Relaxed structures: Fm-3m Pb(111) on Fm-3m HfO2(111)

1 cell of Pb(111) on 1 of HfO2(111), with [01-1] along [10-1]; the film is strained by +1.5% and +1.5% in the plane and −1.7% along its normal. The learned potential PET-MAD placed the film on the substrate, for up to three pairs of terminations. DFT then relaxed up to 6 Å on each side of the interface, with the rest of the substrate held and the rest of the film rigid, and the same atoms of each slab alone.

The interface (Hf7O14Pb5), relaxed in r2SCAN+rVV10:
26
Lattice="3.5624 0 0 -1.7812 3.0851 0 0 0 46.08" pbc="T T F"
O 0.002 2.056 6.556
Hf 1.778 3.079 7.355
O 1.782 1.027 8.087
O 1.781 3.083 9.489
Hf 1.775 1.026 10.231
O 0 2.055 10.959
O 1.781 1.028 12.426
Hf 0 2.057 13.153
O 0 0 13.88
O 0 2.057 15.335
Hf 0 0 16.062
O 1.781 1.028 16.789
O 0 0 18.243
Hf 1.781 1.028 18.971
O 0 2.057 19.698
O 1.781 1.029 21.167
Hf -0.001 2.057 21.899
O 3.562 0 22.636
O -0.001 2.057 24.04
Hf 3.562 0 24.773
O 1.78 1.029 25.54
Pb 1.936 0.932 28.537
Pb 0.051 2.018 31.219
Pb 3.363 0.106 33.997
Pb 1.582 1.137 36.879
Pb -0.196 2.172 39.584

The strained slab of Fm-3m Pb(111) alone (Pb5), relaxed in r2SCAN+rVV10:
5
Lattice="3.5624 0 0 -1.7812 3.0851 0 0 0 25.6" pbc="T T F"
Pb 1.926 0.947 7.338
Pb 0.07 2.01 9.961
Pb 1.755 3.076 12.788
Pb 1.756 1.022 15.671
Pb -0.022 2.057 18.375
